Relaxed point defects in SrHfTeO6 (P312)

Each is one defect in a periodic cell, named by the atoms that it adds and removes. Nearby atoms may have rearranged, and its site needn't be the most stable one. Unless it was free, the lattice is the bulk crystal's, which may come from another functional.

One O vacancy (Hf8O47Sr8Te8), relaxed in r2SCAN:
71
Lattice="0 0 10.5821 5.3841 9.3255 0 -10.7682 0 0" pbc="T T T"
Sr -2.679 4.749 0.02
O -6.353 1.712 1.382
O -3.275 0.108 1.537
O -9.016 2.93 1.463
O -3.536 2.88 1.507
O -5.991 4.798 1.481
O 1.582 6.483 1.515
O -1.028 1.684 1.553
O -0.65 4.816 1.56
O -3.75 6.489 1.602
O -6.305 7.547 1.571
O -0.986 7.543 1.661
Te -8.079 1.464 2.484
Hf -5.37 3.078 2.495
Te -2.64 1.583 2.619
Hf 0.082 3.117 2.622
Te -5.368 6.225 2.628
Te 0.047 6.225 2.644
Hf 2.714 7.8 2.702
Hf -2.598 7.652 2.975
O -7.117 2.731 3.59
O -4.251 1.746 3.675
O -9.644 1.799 3.746
O -1.725 2.876 3.702
O -4.711 4.757 3.68
O 0.769 4.79 3.689
O -6.982 6.324 3.696
O 0.923 7.546 3.746
O -2.016 0.128 3.751
O -1.54 6.244 3.843
O -4.499 7.554 3.767
O -2.04 9.312 3.869
Sr -8.021 4.502 5.238
Sr -5.387 0.111 5.28
Sr 0.045 0.117 5.278
Sr -2.751 4.523 5.309
O -3.366 0.091 6.807
O -1.155 1.729 6.843
O -6.026 4.752 6.847
O -3.75 6.346 6.849
O 1.604 6.291 6.795
O -6.263 7.524 6.799
O -0.897 7.527 6.832
O -8.731 0.093 6.862
O -6.53 1.75 6.868
O -9.065 2.819 6.866
O -3.695 2.818 6.859
O -0.705 4.739 6.857
Hf 2.7 7.733 7.807
Te -2.739 1.535 7.931
Te -5.357 6.221 7.911
Te 0.011 6.196 7.898
Hf -2.662 7.771 7.922
Te -8.11 1.548 7.966
Hf -5.425 3.111 8.01
Hf -0.041 3.095 7.972
O -2.085 0.056 8.982
O -9.718 1.659 9.04
O -4.324 1.664 9.024
O -1.812 2.821 9.044
O -7.215 2.883 9.038
O 0.646 4.749 9.017
O -4.722 4.775 9.035
O -6.952 6.411 8.986
O -1.552 6.399 9.026
O -4.433 7.519 9.009
O 0.982 7.473 8.968
O -7.421 0.102 9.054
Sr 5.195 9.273 10.489
Sr 2.678 4.74 10.571
Sr 0.089 9.225 10.579
